Relaxed point defects in AgCd2GaO4 (I-42m)

Each is one defect in a periodic cell, named by the atoms that it adds and removes. Nearby atoms may have rearranged, and its site needn't be the most stable one. Unless it was free, the lattice is the bulk crystal's, which may come from another functional.

One O vacancy (Ag8Cd16Ga8O31, charge +2), loosely relaxed in r2SCAN:
63
Lattice="-10.362 0 0 0 -10.362 0 -5.181 -5.181 8.8323" pbc="T T T"
Ag -5.17 -5.166 0
Ga -2.606 -2.605 0.017
Ag -10.325 -10.321 0.205
O -6.637 -8.779 1.023
O -1.525 -8.844 1.019
O -3.662 -6.666 1.016
O -8.784 -6.638 1.02
O -6.672 -3.657 1.024
O -1.54 -3.717 1.046
O -8.846 -1.513 1.028
O -3.723 -1.54 1.041
Cd -7.479 -10.496 1.909
Cd -10.493 -7.498 1.909
Cd -2.66 -10.354 2.143
Cd -10.354 -2.657 2.148
Cd -5.146 -7.714 2.235
Cd -7.715 -5.152 2.236
Cd -2.632 -5.173 2.258
Cd -5.167 -2.639 2.26
O -11.389 -11.384 3.206
O -6.302 -11.467 3.409
O -4.122 -9.289 3.356
O -11.463 -6.312 3.404
O -6.254 -6.256 3.41
O -9.291 -4.124 3.357
O -4.067 -4.074 3.472
Ga -5.202 -10.355 4.404
Ag -2.668 -7.765 4.403
Ga -10.357 -5.208 4.401
Ag -7.757 -2.675 4.385
Ag -12.92 -12.917 4.522
Ga -5.177 -5.177 4.461
Ga -10.647 -10.643 4.644
Ag -7.675 -7.674 4.676
O -9.261 -11.474 5.414
O -4.099 -11.434 5.43
O -11.47 -9.257 5.42
O -6.301 -9.26 5.421
O -9.262 -6.304 5.424
O -11.441 -4.106 5.421
O -4.108 -6.28 5.487
O -6.277 -4.105 5.487
Cd -5.159 -12.969 6.612
Cd -7.77 -10.371 6.637
Cd -12.974 -5.16 6.611
Cd -10.349 -13.029 6.657
Cd -13.026 -10.34 6.672
Cd -10.371 -7.766 6.653
Cd -5.226 -7.743 6.658
Cd -7.743 -5.223 6.656
O -11.843 -11.844 7.731
O -8.85 -14.075 7.799
O -14.03 -14.029 7.824
O -6.675 -11.881 7.782
O -8.85 -8.853 7.766
O -14.079 -8.842 7.807
O -11.886 -6.668 7.791
O -6.668 -6.666 7.89
Ag -10.33 -5.219 8.748
Ga -12.92 -12.92 8.792
Ga -7.799 -12.94 8.797
Ag -5.218 -10.336 8.768
Ga -12.946 -7.792 8.807

One Ag vacancy (Ag7Cd16Ga8O32, charge -1), relaxed in r2SCAN:
63
Lattice="-10.362 0 0 0 -10.362 0 -5.181 -5.181 8.8323" pbc="T T T"
Ag -5.18 -10.359 0
Ga -2.62 -7.741 0
Ga -7.745 -2.617 0.004
Ag -5.18 -5.182 0.063
O -6.665 -8.822 1.033
O -1.56 -8.801 1.042
O -8.825 -6.66 1.032
O -1.539 -3.698 1.027
O -8.807 -1.559 1.045
O -3.699 -1.541 1.025
O -3.695 -6.668 1.061
O -6.669 -3.694 1.06
Cd -7.801 -10.35 2.122
Cd -2.56 -10.377 2.117
Cd -10.349 -7.802 2.121
Cd -10.376 -2.564 2.125
Cd -5.171 -7.777 2.249
Cd -7.776 -5.17 2.25
Cd -2.585 -5.189 2.246
Cd -5.189 -2.587 2.246
O -11.46 -11.458 3.36
O -6.288 -11.41 3.359
O -9.266 -9.265 3.36
O -4.068 -9.314 3.359
O -11.41 -6.288 3.358
O -6.264 -6.264 3.405
O -9.312 -4.07 3.365
O -4.099 -4.099 3.405
Ag -12.945 -12.947 4.439
Ga -10.363 -10.361 4.37
Ga -5.179 -10.361 4.406
Ag -7.778 -7.779 4.439
Ag -2.591 -7.768 4.38
Ga -10.362 -5.181 4.41
Ga -5.182 -5.181 4.449
Ag -7.763 -2.593 4.384
O -9.282 -11.445 5.414
O -11.444 -9.281 5.416
O -4.13 -11.466 5.457
O -6.231 -9.257 5.455
O -4.083 -6.277 5.457
O -9.26 -6.233 5.46
O -11.468 -4.13 5.457
O -6.276 -4.085 5.459
Cd -10.382 -12.95 6.579
Cd -12.95 -10.382 6.58
Cd -7.773 -10.345 6.573
Cd -10.347 -7.774 6.581
Cd -5.191 -12.981 6.694
Cd -5.169 -7.742 6.691
Cd -12.983 -5.19 6.695
Cd -7.743 -5.171 6.691
O -13.964 -13.962 7.741
O -6.759 -6.761 7.736
O -8.883 -14.005 7.784
O -11.825 -11.824 7.79
O -6.718 -11.839 7.785
O -14.005 -8.881 7.784
O -8.901 -8.903 7.783
O -11.841 -6.715 7.79
Ga -12.921 -12.918 8.812
Ag -5.178 -10.361 8.825
Ga -7.806 -7.806 8.801

One Cd vacancy (Ag8Cd15Ga8O32, charge -2), relaxed in r2SCAN:
63
Lattice="-10.362 0 0 0 -10.362 0 -5.181 -5.181 8.8323" pbc="T T T"
Ga -7.762 -7.793 0.015
Ga -2.607 -7.747 0.006
Ag -10.436 -5.308 0.342
Ag -10.29 -10.23 0.353
O -1.546 -8.895 0.927
O -8.817 -6.637 0.926
O -3.712 -6.678 1.05
O -6.68 -3.666 1.026
O -1.546 -3.688 1.034
O -8.812 -1.485 1.038
O -3.68 -1.519 1.037
O -6.659 -8.857 1.067
Cd -2.535 -10.354 2.143
Cd -7.82 -5.186 2.145
Cd -10.36 -2.588 2.163
Cd -5.185 -2.594 2.205
Cd -7.785 -10.319 2.278
Cd -5.177 -7.767 2.266
Cd -2.584 -5.22 2.261
O -11.45 -11.476 3.374
O -6.235 -11.441 3.386
O -4.055 -9.311 3.4
O -6.298 -6.226 3.4
O -9.273 -4.065 3.373
O -4.121 -4.097 3.387
O -9.244 -9.296 3.475
O -11.483 -6.238 3.461
Ag -2.426 -7.866 3.997
Ag -7.922 -7.672 4.013
Ga -10.378 -10.359 4.409
Ga -10.35 -5.182 4.403
Ag -7.741 -12.97 4.452
Ag -12.977 -12.938 4.461
Ga -5.157 -10.373 4.452
Ga -5.196 -5.165 4.454
O -9.277 -11.472 5.426
O -6.241 -9.245 5.419
O -4.113 -6.292 5.423
O -11.446 -4.073 5.427
O -4.112 -11.468 5.514
O -11.479 -9.359 5.509
O -9.25 -6.185 5.504
O -6.247 -4.072 5.513
Cd -7.775 -10.316 6.522
Cd -10.365 -7.77 6.484
Cd -12.943 -5.225 6.534
Cd -10.361 -12.955 6.587
Cd -5.181 -7.766 6.626
Cd -12.993 -10.372 6.728
Cd -7.737 -5.167 6.719
Cd -5.179 -12.952 6.776
O -6.768 -11.826 7.749
O -13.959 -14.079 7.758
O -8.898 -14.014 7.797
O -11.831 -11.898 7.797
O -14.073 -8.844 7.843
O -8.874 -8.834 7.751
O -11.842 -6.701 7.757
O -6.651 -6.686 7.844
Ag -10.349 -10.361 8.682
Ga -12.934 -7.761 8.81
Ga -7.787 -7.772 8.81
Ag -10.373 -5.18 8.761

One Cd vacancy (Ag8Cd15Ga8O32, charge -1, atomic moments summing to 1 μB), loosely relaxed in r2SCAN:
63
Lattice="-10.362 0 0 0 -10.362 0 -5.181 -5.181 8.8323" pbc="T T T"
Ga -7.781 -7.782 0.023
Ga -2.583 -7.752 0.037
Ag -10.322 -10.242 0.31
Ag -10.395 -5.286 0.284
O -1.538 -8.902 0.985
O -8.83 -6.619 0.952
O -6.681 -3.665 1.025
O -1.507 -3.702 1.015
O -8.846 -1.485 1.032
O -3.677 -1.532 1.034
O -6.673 -8.852 1.064
O -3.701 -6.668 1.05
Cd -2.549 -10.385 2.168
Cd -5.174 -7.763 2.241
Cd -7.807 -5.168 2.171
Cd -10.365 -2.589 2.207
Cd -5.19 -2.593 2.209
Cd -7.778 -10.344 2.259
Cd -2.598 -5.184 2.256
O -11.443 -11.469 3.4
O -6.237 -11.439 3.397
O -4.049 -9.288 3.402
O -6.314 -6.252 3.412
O -11.484 -6.236 3.42
O -9.275 -4.069 3.394
O -4.131 -4.092 3.402
O -9.228 -9.292 3.457
Ag -2.428 -7.844 3.899
Ag -7.895 -7.715 3.941
Ga -5.161 -10.355 4.447
Ga -10.369 -10.338 4.417
Ga -10.354 -5.205 4.402
Ag -7.755 -12.953 4.462
Ag -12.969 -12.948 4.481
Ga -5.202 -5.178 4.453
O -6.271 -9.229 5.402
O -4.094 -6.303 5.406
O -11.432 -4.095 5.449
O -9.292 -11.454 5.461
O -4.115 -11.448 5.514
O -11.49 -9.311 5.474
O -9.237 -6.233 5.466
O -6.256 -4.087 5.513
Cd -10.368 -7.766 6.522
Cd -10.359 -12.964 6.612
Cd -7.757 -10.336 6.552
Cd -5.179 -7.765 6.617
Cd -12.957 -5.216 6.555
Cd -5.181 -12.953 6.737
Cd -12.975 -10.346 6.7
Cd -7.758 -5.191 6.7
O -13.995 -14.083 7.794
O -8.867 -14.012 7.813
O -11.853 -11.893 7.798
O -6.715 -11.812 7.813
O -8.859 -8.838 7.762
O -11.863 -6.698 7.777
O -14.102 -8.869 7.87
O -6.636 -6.675 7.853
Ag -10.351 -10.359 8.62
Ag -10.367 -5.183 8.723
Ga -12.956 -7.768 8.823
Ga -7.766 -7.775 8.815

One Ga vacancy (Ag8Cd16Ga7O32, charge -3), relaxed in r2SCAN:
63
Lattice="-10.362 0 0 0 -10.362 0 -5.181 -5.181 8.8323" pbc="T T T"
Ga -2.632 -7.727 0.001
Ga -7.724 -2.634 0.003
Ag -10.356 -10.365 0.092
O -6.734 -8.93 0.997
O -1.54 -8.823 1.032
O -8.924 -6.739 1.004
O -1.433 -3.627 0.996
O -8.818 -1.543 1.035
O -3.622 -1.438 1.004
O -3.708 -6.654 1.059
O -6.649 -3.712 1.059
Cd -5.219 -7.84 2.139
Cd -7.835 -5.22 2.142
Cd -2.523 -5.142 2.139
Cd -5.141 -2.527 2.142
Cd -7.887 -10.393 2.389
Cd -2.476 -10.329 2.385
Cd -10.393 -7.887 2.382
Cd -10.33 -2.477 2.388
O -6.22 -6.224 3.276
O -4.143 -4.146 3.276
O -6.231 -11.46 3.361
O -4.127 -9.26 3.37
O -11.463 -6.236 3.366
O -9.262 -4.131 3.364
O -11.706 -11.706 3.48
O -9.019 -9.016 3.48
Ga -5.183 -10.362 4.416
Ag -7.62 -7.634 4.426
Ga -10.363 -5.182 4.415
Ga -5.182 -5.185 4.377
Ag -2.731 -2.744 4.415
Ag -7.668 -13.054 4.731
Ag -13.062 -7.661 4.719
O -9.132 -11.589 5.2
O -11.6 -9.127 5.21
O -4.143 -11.436 5.507
O -6.221 -9.291 5.512
O -9.289 -6.219 5.509
O -4.156 -6.206 5.516
O -6.212 -4.152 5.503
O -11.434 -4.141 5.508
Cd -10.366 -12.806 6.418
Cd -12.81 -10.37 6.412
Cd -7.917 -10.359 6.424
Cd -10.355 -7.917 6.411
Cd -5.222 -12.906 6.693
Cd -5.139 -7.822 6.701
Cd -12.901 -5.224 6.699
Cd -7.82 -5.139 6.694
O -14.064 -14.063 7.771
O -8.924 -13.954 7.785
O -11.895 -11.892 7.768
O -6.763 -11.798 7.788
O -13.954 -8.924 7.79
O -8.832 -8.828 7.768
O -11.795 -6.766 7.79
O -6.659 -6.656 7.771
Ag -10.358 -10.366 8.664
Ga -12.98 -12.982 8.828
Ag -5.174 -10.366 8.779
Ga -7.741 -7.742 8.825
Ag -10.352 -5.183 8.779

One Ga vacancy (Ag8Cd16Ga7O32, charge -2, atomic moments summing to 0.9 μB), loosely relaxed in r2SCAN:
63
Lattice="-10.362 0 0 0 -10.362 0 -5.181 -5.181 8.8323" pbc="T T T"
Ga -2.621 -7.74 0.013
Ag -10.358 -10.363 0.098
O -6.744 -8.927 1.013
O -8.919 -6.744 1.02
O -6.651 -3.71 1.038
O -1.436 -3.615 1.016
O -8.827 -1.536 1.046
O -3.614 -1.442 1.024
O -1.532 -8.833 1.057
O -3.707 -6.656 1.051
Cd -5.211 -7.837 2.131
Cd -7.825 -5.207 2.135
Cd -2.527 -5.152 2.131
Cd -5.154 -2.537 2.135
Cd -7.881 -10.39 2.386
Cd -2.483 -10.341 2.386
Cd -10.383 -7.877 2.379
Cd -10.335 -2.48 2.39
O -6.236 -6.24 3.289
O -4.127 -4.132 3.29
O -6.228 -11.456 3.355
O -4.111 -9.245 3.384
O -11.478 -6.251 3.381
O -9.267 -4.134 3.358
O -11.707 -11.705 3.543
O -9.014 -9.012 3.529
Ga -5.18 -10.359 4.407
Ga -10.366 -5.184 4.407
Ga -5.183 -5.185 4.372
Ag -2.72 -2.73 4.44
Ag -7.634 -7.644 4.455
Ag -7.666 -13.057 4.718
Ag -13.064 -7.659 4.694
O -9.126 -11.593 5.192
O -11.607 -9.116 5.168
O -4.121 -11.445 5.476
O -6.241 -9.281 5.482
O -9.282 -6.24 5.48
O -4.15 -6.214 5.5
O -6.214 -4.15 5.496
O -11.446 -4.12 5.477
Cd -10.347 -12.813 6.435
Cd -12.801 -10.36 6.416
Cd -7.91 -10.378 6.443
Cd -10.366 -7.923 6.419
Cd -5.223 -12.902 6.685
Cd -5.149 -7.817 6.693
Cd -12.908 -5.213 6.691
Cd -7.823 -5.14 6.686
O -14.067 -14.058 7.765
O -8.918 -13.968 7.798
O -11.898 -11.896 7.757
O -6.751 -11.805 7.803
O -13.96 -8.917 7.775
O -8.828 -8.824 7.759
O -11.804 -6.76 7.778
O -6.663 -6.655 7.766
Ag -10.356 -10.369 8.651
Ga -12.981 -12.981 8.825
Ag -5.168 -10.358 8.787
Ga -12.917 -7.805 8.83
Ga -7.742 -7.74 8.824
Ag -10.358 -5.192 8.787

One interstitial O atom (Ag8Cd16Ga8O33, charge -2), loosely relaxed in r2SCAN:
65
Lattice="-10.362 0 0 0 -10.362 0 -5.181 -5.181 8.8323" pbc="T T T"
Ag -5.238 -10.34 0.046
Ga -7.771 -7.776 0.049
Ga -2.541 -7.846 0.035
Ga -7.837 -2.543 0.043
Ag -10.34 -5.247 0.092
O -3.984 -3.995 0.602
O -1.353 -3.647 0.942
O -3.65 -1.36 0.949
O -1.345 -8.866 1.017
O -8.851 -1.349 1.029
O -6.718 -8.858 1.11
O -8.851 -6.722 1.112
O -3.585 -6.918 1.207
O -6.899 -3.597 1.202
Cd -2.51 -10.333 2.121
Cd -2.695 -5.097 2.078
Cd -5.087 -2.7 2.083
Cd -10.338 -2.499 2.118
Cd -10.383 -7.751 2.341
Cd -5.182 -7.826 2.305
Cd -7.825 -5.18 2.309
Cd -7.747 -10.376 2.352
O -6.147 -11.523 3.335
O -11.523 -6.15 3.333
O -11.426 -11.419 3.411
O -4.012 -9.338 3.416
O -6.282 -6.281 3.414
O -9.343 -4.007 3.409
O -9.26 -9.253 3.488
O -4.085 -4.093 3.605
Ag -2.559 -2.569 4.095
Ag -2.576 -7.72 4.283
Ag -7.719 -2.579 4.264
Ga -5.084 -10.46 4.42
Ga -10.457 -5.086 4.414
Ga -10.361 -10.357 4.494
Ga -5.219 -5.219 4.512
Ag -7.707 -7.734 4.6
O -9.411 -6.198 5.425
O -9.274 -11.475 5.487
O -4.03 -11.536 5.491
O -6.191 -9.43 5.452
O -11.48 -9.277 5.49
O -4.182 -6.378 5.521
O -6.375 -4.179 5.517
O -11.527 -4.043 5.497
Cd -5.245 -12.99 6.569
Cd -12.993 -5.244 6.569
Cd -10.322 -13.008 6.65
Cd -7.806 -10.37 6.711
Cd -13.011 -10.327 6.66
Cd -10.376 -7.792 6.686
Cd -5.372 -7.838 6.72
Cd -7.831 -5.38 6.707
O -8.304 -8.293 7.025
O -13.967 -13.964 7.729
O -8.816 -14.086 7.806
O -11.881 -11.885 7.802
O -6.703 -11.893 7.805
O -14.078 -8.818 7.817
O -11.89 -6.702 7.807
O -6.573 -6.573 8.055
Ag -5.065 -5.08 8.497
Ag -10.501 -10.509 8.66
Ga -7.864 -7.861 8.824

One interstitial O atom (Ag8Cd16Ga8O33, charge -1, atomic moments summing to 0.9 μB), relaxed in r2SCAN:
65
Lattice="-10.362 0 0 0 -10.362 0 -5.181 -5.181 8.8323" pbc="T T T"
Ag -5.326 -5.324 0.024
Ag -5.227 -10.326 0.131
Ga -7.764 -7.763 0.062
Ag -10.32 -5.239 0.131
O -3.986 -3.992 0.703
O -1.38 -3.667 0.906
O -3.663 -1.385 0.928
O -1.459 -8.782 1.049
O -3.766 -6.78 0.995
O -6.771 -3.768 1.011
O -8.778 -1.463 1.048
O -6.698 -8.843 1.11
O -8.839 -6.698 1.117
Cd -2.517 -10.362 2.103
Cd -2.674 -5.108 2.121
Cd -5.098 -2.679 2.138
Cd -10.37 -2.517 2.092
Cd -7.747 -10.372 2.312
Cd -5.158 -7.825 2.333
Cd -10.374 -7.746 2.315
Cd -7.822 -5.162 2.347
O -6.174 -11.523 3.33
O -11.533 -6.173 3.329
O -11.413 -11.415 3.372
O -9.264 -9.263 3.439
O -3.999 -9.341 3.391
O -6.25 -6.258 3.396
O -9.349 -3.996 3.383
O -4.074 -4.086 3.605
Ag -2.542 -2.558 4.176
Ga -5.09 -10.452 4.394
Ag -12.948 -7.728 4.411
Ga -10.457 -5.089 4.388
Ag -7.723 -2.592 4.368
Ga -10.354 -10.359 4.461
Ga -5.202 -5.208 4.515
Ag -7.714 -7.735 4.648
O -6.182 -9.378 5.4
O -9.369 -6.193 5.369
O -9.286 -11.47 5.484
O -4.054 -11.538 5.475
O -11.471 -9.298 5.484
O -4.164 -6.356 5.536
O -6.354 -4.165 5.523
O -11.527 -4.062 5.487
Cd -10.356 -12.998 6.633
Cd -5.226 -12.997 6.609
Cd -13.003 -10.366 6.632
Cd -7.751 -10.385 6.63
Cd -10.394 -7.742 6.607
Cd -12.994 -5.226 6.619
Cd -5.344 -7.824 6.716
Cd -7.822 -5.351 6.693
O -8.379 -8.365 7.045
O -8.842 -14.08 7.769
O -13.979 -13.975 7.775
O -6.698 -11.875 7.794
O -14.068 -8.849 7.778
O -11.868 -6.701 7.8
O -11.842 -11.843 7.862
O -6.593 -6.585 8.017
Ag -15.455 -15.461 8.712
Ga -7.783 -12.982 8.81
Ga -7.868 -7.86 8.788
Ga -12.971 -7.787 8.819

One interstitial Ag atom (Ag9Cd16Ga8O32, charge +1), loosely relaxed in r2SCAN:
65
Lattice="-10.362 0 0 0 -10.362 0 -5.181 -5.181 8.8323" pbc="T T T"
Ag -5.136 -10.361 0.03
Ga -2.446 -7.807 0.013
Ag -6.439 -5.201 0.005
Ga -7.832 -2.56 0.055
Ag -10.314 -10.359 0.167
O -6.696 -8.848 0.953
O -1.452 -3.695 1.021
O -3.599 -1.527 0.951
O -1.375 -8.833 1.086
O -8.829 -6.671 1.058
O -8.907 -1.516 1.105
O -3.474 -6.78 1.199
O -6.814 -3.568 1.263
Cd -2.51 -10.387 2.135
Cd -5.187 -7.79 2.132
Cd -7.78 -10.325 2.166
Cd -5.075 -2.576 2.173
Cd -10.281 -7.756 2.309
Cd -10.382 -2.614 2.291
Cd -2.409 -5.137 2.416
Cd -7.871 -5.231 2.455
O -6.239 -11.421 3.258
O -4.016 -9.272 3.254
O -11.447 -11.428 3.424
O -6.195 -6.289 3.353
O -4.055 -4.083 3.368
O -9.21 -9.29 3.455
O -11.369 -6.311 3.527
O -9.311 -4.06 3.527
Ag -7.696 -12.89 4.331
Ga -5.123 -10.346 4.254
Ga -10.335 -10.369 4.45
Ag -7.764 -7.697 4.385
Ga -5.133 -5.185 4.388
Ag -12.855 -2.657 4.407
Ag -12.963 -7.822 4.462
Ga -10.34 -5.187 4.574
O -4.121 -11.498 5.296
O -6.141 -9.215 5.303
O -4.03 -6.243 5.423
O -6.27 -4.108 5.369
O -9.263 -11.48 5.466
O -11.401 -9.268 5.482
O -9.229 -6.271 5.562
O -11.436 -4.112 5.581
Cd -7.588 -10.412 6.319
Cd -13.066 -10.322 6.385
Cd -5.167 -12.974 6.522
Cd -5.115 -7.761 6.573
Cd -7.69 -5.17 6.648
Cd -10.273 -12.976 6.687
Cd -10.385 -7.76 6.686
Cd -12.958 -5.2 6.706
O -8.604 -8.721 7.536
O -12.025 -12 7.572
O -6.651 -11.867 7.736
O -14.132 -14.068 7.785
O -14.002 -8.866 7.794
O -6.522 -6.626 7.788
O -8.772 -14.047 7.862
O -11.866 -6.698 7.89
Ag -5.144 -10.397 8.691
Ga -13.044 -12.992 8.794
Ag -8.965 -10.34 8.779
Ga -7.609 -7.722 8.776

One interstitial Cd atom (Ag8Cd17Ga8O32, charge +2), loosely relaxed in r2SCAN:
65
Lattice="-10.362 0 0 0 -10.362 0 -5.181 -5.181 8.8323" pbc="T T T"
Ag -5.161 -10.37 0.023
Ga -7.721 -7.716 0.003
Ga -2.649 -7.715 0.04
Ag -10.347 -5.199 0.019
Ga -7.697 -2.668 0.045
Ag -10.355 -10.369 0.098
O -6.644 -8.822 1.02
O -1.519 -8.845 0.985
O -8.803 -6.645 1.048
O -1.539 -3.717 1.012
O -3.713 -1.557 1.041
O -8.834 -1.531 0.975
O -3.635 -6.73 1.281
O -6.718 -3.648 1.298
Cd -5.179 -5.193 1.365
Cd -2.545 -10.4 2.126
Cd -7.802 -10.342 2.115
Cd -10.327 -7.816 2.126
Cd -10.387 -2.561 2.116
Cd -5.159 -8.021 2.381
Cd -7.994 -5.171 2.424
Cd -2.344 -5.2 2.37
Cd -5.189 -2.37 2.412
O -6.185 -6.213 3.227
O -4.148 -4.175 3.222
O -11.451 -11.469 3.368
O -9.256 -9.274 3.364
O -6.395 -11.328 3.474
O -3.953 -9.399 3.477
O -11.326 -6.401 3.471
O -9.398 -3.959 3.481
Ga -10.356 -10.368 4.36
Ag -7.744 -7.774 4.354
Ga -5.166 -5.192 4.437
Ag -2.588 -2.621 4.365
Ga -5.175 -10.363 4.472
Ga -10.366 -5.182 4.472
Ag -7.772 -12.946 4.566
Ag -12.95 -7.769 4.563
O -4.182 -11.589 5.435
O -9.14 -6.181 5.429
O -6.253 -4.107 5.445
O -9.307 -11.416 5.492
O -11.409 -9.315 5.478
O -6.162 -9.151 5.453
O -4.099 -6.259 5.48
O -11.576 -4.201 5.461
Cd -10.373 -13.097 6.499
Cd -13.093 -10.377 6.484
Cd -7.624 -10.353 6.499
Cd -10.351 -7.628 6.485
Cd -7.722 -5.135 6.744
Cd -5.229 -13.005 6.752
Cd -5.128 -7.727 6.776
Cd -12.999 -5.233 6.786
Ag -10.365 -10.35 7.587
O -11.865 -11.867 7.68
O -8.853 -8.853 7.668
O -8.898 -13.987 7.832
O -6.737 -11.824 7.839
O -13.972 -8.915 7.84
O -11.808 -6.75 7.848
O -14.024 -14.013 7.877
O -6.705 -6.696 7.87
Ga -7.824 -7.819 8.825

One interstitial Ga atom (Ag8Cd16Ga9O32, charge +3), relaxed in r2SCAN:
65
Lattice="-10.362 0 0 0 -10.362 0 -5.181 -5.181 8.8323" pbc="T T T"
Ag -5.174 -10.371 0.038
Ga -2.71 -7.655 0.045
Ag -10.351 -5.188 0.031
Ga -7.644 -2.72 0.037
O -6.698 -8.877 1.011
O -1.606 -8.757 1.037
O -8.87 -6.704 1.022
O -1.484 -3.664 1.01
O -8.746 -1.617 1.03
O -3.657 -1.492 1.022
O -3.819 -6.548 1.18
O -6.532 -3.833 1.169
Ga -5.173 -5.194 1.515
Cd -7.843 -10.359 2.163
Cd -2.504 -10.378 2.171
Cd -10.346 -7.857 2.17
Cd -10.367 -2.518 2.164
Cd -5.173 -8.087 2.307
Cd -8.067 -5.177 2.312
Cd -2.278 -5.191 2.301
Cd -5.184 -2.299 2.31
O -6.109 -6.122 2.927
O -4.242 -4.257 2.924
O -11.446 -11.46 3.429
O -9.265 -9.28 3.426
O -6.38 -11.356 3.472
O -3.971 -9.379 3.482
O -11.343 -6.386 3.479
O -9.367 -3.976 3.476
Ga -5.169 -5.191 4.34
Ga -10.349 -10.375 4.449
Ga -5.18 -10.368 4.471
Ga -10.357 -5.178 4.472
Ag -12.909 -12.931 4.576
Ag -7.804 -12.915 4.617
Ag -12.876 -7.842 4.58
Ag -7.793 -7.815 4.565
O -4.094 -6.267 5.345
O -6.245 -4.115 5.345
O -4.19 -11.596 5.441
O -9.128 -6.172 5.438
O -6.165 -9.151 5.457
O -11.572 -4.195 5.461
O -9.3 -11.423 5.568
O -11.376 -9.346 5.602
Cd -10.401 -13.074 6.542
Cd -13.085 -10.407 6.519
Cd -7.647 -10.323 6.541
Cd -10.317 -7.635 6.52
Cd -5.283 -13.015 6.738
Cd -5.078 -7.71 6.734
Cd -13.013 -5.285 6.737
Cd -7.708 -5.081 6.734
O -8.859 -8.853 7.747
O -14.045 -14.046 7.825
O -11.866 -11.86 7.751
O -13.968 -8.919 7.84
O -11.805 -6.756 7.845
O -6.674 -6.675 7.828
O -8.912 -13.976 7.851
O -6.75 -11.812 7.854
Ag -10.38 -10.338 7.857
Ga -12.94 -12.94 8.828
Ga -7.781 -7.782 8.829
Ag -15.532 -5.188 8.828

O in place of one Ag atom (Ag7Cd16Ga8O33, charge -1), loosely relaxed in r2SCAN:
64
Lattice="-10.362 0 0 0 -10.362 0 -5.181 -5.181 8.8323" pbc="T T T"
Ga -7.723 -7.706 0.029
Ga -7.659 -2.622 0.008
Ga -2.617 -7.602 0.073
Ag -5.168 -5.111 0.163
O -1.611 -3.794 1.025
O -3.814 -1.673 0.95
O -6.64 -8.793 1.075
O -8.806 -6.632 1.087
O -3.697 -6.52 1.117
O -6.638 -3.692 1.115
O -8.678 -1.535 1.058
O -1.602 -8.564 1.236
Cd -2.489 -10.452 1.77
Cd -10.421 -2.472 1.86
Cd -7.747 -10.331 2.177
Cd -10.291 -7.735 2.248
Cd -5.118 -7.751 2.265
Cd -7.781 -5.134 2.315
Cd -2.532 -5.203 2.446
Cd -5.186 -2.613 2.373
O -11.468 -11.436 3.219
O -4.039 -9.442 3.188
O -9.437 -4.023 3.263
O -9.232 -9.274 3.418
O -6.231 -6.239 3.43
O -6.314 -11.451 3.463
O -4.05 -4.068 3.546
O -11.391 -6.317 3.578
Ag -2.67 -7.879 4.194
Ag -7.829 -2.688 4.227
Ga -10.404 -10.407 4.318
Ag -12.837 -12.858 4.424
Ga -5.107 -10.374 4.371
Ag -7.785 -7.717 4.393
Ga -5.172 -5.18 4.52
Ga -10.338 -5.085 4.483
O -9.323 -11.511 5.345
O -11.466 -9.298 5.357
O -6.168 -9.219 5.373
O -4.098 -11.443 5.49
O -4.063 -6.289 5.502
O -9.156 -6.093 5.513
O -11.457 -4.079 5.549
O -6.275 -4.067 5.5
Cd -7.738 -10.404 6.352
Cd -10.323 -7.747 6.391
Cd -12.908 -10.365 6.604
Cd -5.16 -12.964 6.716
Cd -10.361 -12.905 6.67
Cd -5.077 -7.815 6.668
Cd -12.979 -5.182 6.75
Cd -7.715 -5.026 6.83
O -8.937 -9.007 7.571
O -6.747 -11.808 7.733
O -6.897 -7.02 7.68
O -11.794 -6.775 7.713
O -13.949 -13.941 7.8
O -11.815 -11.783 7.85
O -13.986 -8.903 7.869
O -8.908 -13.943 7.96
O -6.365 -5.947 8.607
Ag -5.186 -10.421 8.792
Ga -8.002 -8.061 8.82
Ag -10.432 -5.201 8.816

O in place of one Ag atom (Ag7Cd16Ga8O33, charge -3), loosely relaxed in r2SCAN:
64
Lattice="-10.362 0 0 0 -10.362 0 -5.181 -5.181 8.8323" pbc="T T T"
Ga -2.596 -2.602 0.041
O -6.672 -8.856 0.949
O -8.851 -6.659 0.939
O -1.69 -8.668 0.956
O -3.808 -6.553 0.999
O -6.552 -3.805 1.01
O -8.671 -1.686 0.972
O -1.457 -3.649 1.071
O -3.633 -1.475 1.094
Cd -10.335 -7.841 2.05
Cd -7.862 -10.334 2.084
Cd -2.332 -10.339 2.149
Cd -5.146 -7.827 2.159
Cd -2.568 -5.177 2.177
Cd -7.834 -5.14 2.164
Cd -5.19 -2.559 2.199
Cd -10.338 -2.36 2.161
O -9.937 -9.911 2.474
O -6.313 -11.365 3.288
O -4.057 -9.36 3.275
O -11.37 -6.304 3.273
O -6.26 -6.256 3.304
O -4.171 -4.168 3.322
O -9.353 -4.055 3.292
O -11.612 -11.615 3.56
Ag -7.642 -7.641 4.113
Ag -2.633 -7.721 4.189
Ga -10.307 -10.297 4.285
Ag -7.71 -2.643 4.331
Ga -5.172 -10.365 4.365
Ga -10.368 -5.177 4.363
Ga -5.202 -5.213 4.433
Ag -2.701 -2.717 4.398
O -8.981 -8.987 4.878
O -9.316 -11.614 5.246
O -11.618 -9.302 5.241
O -4.221 -11.583 5.393
O -11.585 -4.238 5.4
O -6.06 -9.277 5.531
O -4.117 -6.303 5.455
O -9.272 -6.083 5.511
O -6.291 -4.137 5.471
Cd -10.466 -13.009 6.386
Cd -13 -10.455 6.388
Cd -7.87 -10.254 6.359
Cd -10.266 -7.874 6.364
Cd -5.276 -12.986 6.736
Cd -12.987 -5.291 6.745
Cd -5.149 -7.752 6.777
Cd -7.776 -5.156 6.779
O -14.002 -14.006 7.71
O -9.005 -13.96 7.748
O -11.878 -11.877 7.679
O -6.857 -11.777 7.664
O -11.767 -6.847 7.683
O -13.954 -8.991 7.752
O -6.709 -6.704 7.836
O -8.872 -8.869 7.881
Ag -10.389 -10.384 8.38
Ag -5.273 -10.361 8.628
Ga -12.941 -12.94 8.756
Ga -7.947 -12.819 8.754
Ga -12.816 -7.934 8.769
Ag -10.352 -5.281 8.76
